Relaxed surfaces of AgIn2 (I4/mcm)

Miller indices refer to the conventional cell with roughly a = 6.9 Å, c = 5.6 Å. A slab's termination, or an adsorbate's site, needn't be the most stable one. Unless it was free, the lattice is the bulk crystal's, which may come from another functional.

A (110) slab (4 Ag and 8 In atoms), relaxed in RPBE with the first 6 atoms held:
12
Lattice="5.8043 0 0 -2.8849 5.0366 0 0 0 22.8842" pbc="T T F"
In 0.67 2.976 5.906
In -2.095 4.579 5.906
In 3.632 1.259 7.227
Ag 0.73 1.259 8.461
Ag 2.19 3.777 8.461
In -0.713 3.777 9.413
In 4.951 0.494 10.863
In 2.313 2.024 10.863
In -0.713 3.777 12.694
Ag 0.73 1.259 13.346
Ag 2.19 3.777 13.346
In 3.632 1.259 14.05

A (110) slab (4 Ag and 8 In atoms), relaxed in RPBE with the first 6 atoms held:
12
Lattice="5.8043 0 0 -2.8849 5.0366 0 0 0 22.8842" pbc="T T F"
In 3.632 1.259 6.245
Ag 0.73 1.259 6.905
Ag 2.19 3.777 6.905
In -0.713 3.777 7.685
In 4.981 0.477 9.413
In 2.283 2.041 9.413
In -0.713 3.777 10.914
Ag 0.73 1.259 11.831
Ag 2.19 3.777 11.831
In 3.632 1.259 13.138
In 0.677 2.972 14.4
In -2.102 4.583 14.4

A (110) slab with OH added as an adsorbate (12 Ag, 1 H, 24 In and 1 O atoms), relaxed in RPBE with the first 18 atoms held:
38
Lattice="-8.6892 5.0366 0 -0.0345 -10.0732 0 0 0 22.8842" pbc="T T F"
In -5.092 -3.777 6.245
In -7.977 1.259 6.245
In -2.172 1.259 6.245
Ag -3.649 -6.296 6.905
Ag -7.994 -3.777 6.905
Ag -2.19 -3.777 6.905
Ag -6.534 -1.259 6.905
Ag -0.73 -1.259 6.905
Ag -5.074 1.259 6.905
In -0.747 -6.296 7.685
In -3.632 -1.259 7.685
In -6.517 3.777 7.685
In -3.743 -4.559 9.413
In -6.441 -2.996 9.413
In -0.636 -2.996 9.413
In -6.628 0.477 9.413
In -0.823 0.477 9.413
In -3.521 2.041 9.413
In -0.743 -6.3 10.844
In -3.637 -1.258 10.846
In -6.515 3.774 10.89
Ag -7.939 -3.769 11.832
Ag -2.186 -3.777 11.783
Ag -5.125 1.245 11.837
Ag -3.634 -6.322 11.884
Ag -6.539 -1.256 11.947
Ag -0.739 -1.235 11.877
In -2.171 1.258 12.774
In -5.068 -3.771 12.903
In -8.001 1.259 12.927
In -5.196 -7.077 14.39
In -7.954 -5.473 14.404
In -2.123 -5.409 14.383
In -2.262 -2.115 14.376
In -8.25 -2.183 14.48
In -4.832 -0.297 14.485
O -6.553 -1.221 15.667
H -6.222 -1.8 16.376

A (110) slab with OH added as an adsorbate (12 Ag, 1 H, 24 In and 1 O atoms), relaxed in RPBE with the first 18 atoms held:
38
Lattice="-8.6892 5.0366 0 -0.0345 -10.0732 0 0 0 22.8842" pbc="T T F"
In -2.129 -5.495 5.906
In -8.054 -2.06 5.906
In -2.25 -2.06 5.906
In -5.014 -0.458 5.906
In -5.135 2.976 5.906
In -7.899 4.579 5.906
In -5.092 -3.777 7.227
In -7.977 1.259 7.227
In -2.172 1.259 7.227
Ag -3.649 -6.296 8.461
Ag -7.994 -3.777 8.461
Ag -2.19 -3.777 8.461
Ag -6.534 -1.259 8.461
Ag -0.73 -1.259 8.461
Ag -5.074 1.259 8.461
In -0.747 -6.296 9.413
In -3.632 -1.259 9.413
In -6.517 3.777 9.413
In -0.877 -9.58 10.865
In -3.536 -8.038 10.867
In -3.762 -4.548 10.876
In -6.421 -3.006 10.878
In -0.619 -3.009 10.866
In -6.65 0.487 10.865
In -0.749 -6.294 12.608
In -6.516 -6.232 12.626
In -3.667 -1.318 12.626
Ag -3.663 -6.266 13.349
Ag -7.965 -3.773 13.349
Ag -2.219 -3.777 13.346
Ag -6.522 -1.283 13.347
Ag -0.729 -1.256 13.321
Ag -5.075 1.261 13.321
In -7.976 1.265 14.024
In -2.175 1.259 14.024
In -5.083 -3.778 14.442
O -4.938 -3.837 16.504
H -5.699 -3.423 16.944

A (110) slab (12 Ag and 24 In atoms), relaxed in RPBE with the first 18 atoms held:
36
Lattice="-8.6892 5.0366 0 -0.0345 -10.0732 0 0 0 22.8842" pbc="T T F"
In -5.092 -3.777 6.245
In -7.977 1.259 6.245
In -2.172 1.259 6.245
Ag -3.649 -6.296 6.905
Ag -7.994 -3.777 6.905
Ag -2.19 -3.777 6.905
Ag -6.534 -1.259 6.905
Ag -0.73 -1.259 6.905
Ag -5.074 1.259 6.905
In -0.747 -6.296 7.685
In -3.632 -1.259 7.685
In -6.517 3.777 7.685
In -3.743 -4.559 9.413
In -6.441 -2.996 9.413
In -0.636 -2.996 9.413
In -6.628 0.477 9.413
In -0.823 0.477 9.413
In -3.521 2.041 9.413
In -0.745 -6.296 10.878
In -3.633 -1.261 10.877
In -6.517 3.775 10.874
Ag -7.99 -3.788 11.793
Ag -2.19 -3.776 11.8
Ag -0.733 -1.261 11.847
Ag -5.08 1.269 11.794
Ag -3.652 -6.29 11.852
Ag -6.535 -1.26 11.905
In -2.201 -8.812 12.953
In -5.09 -3.769 12.955
In -7.972 1.248 12.956
In -4.857 -0.395 14.35
In -7.896 -5.495 14.369
In -2.136 -5.437 14.39
In -8.162 -2.159 14.374
In -2.185 -2.137 14.411
In -5.127 2.943 14.391
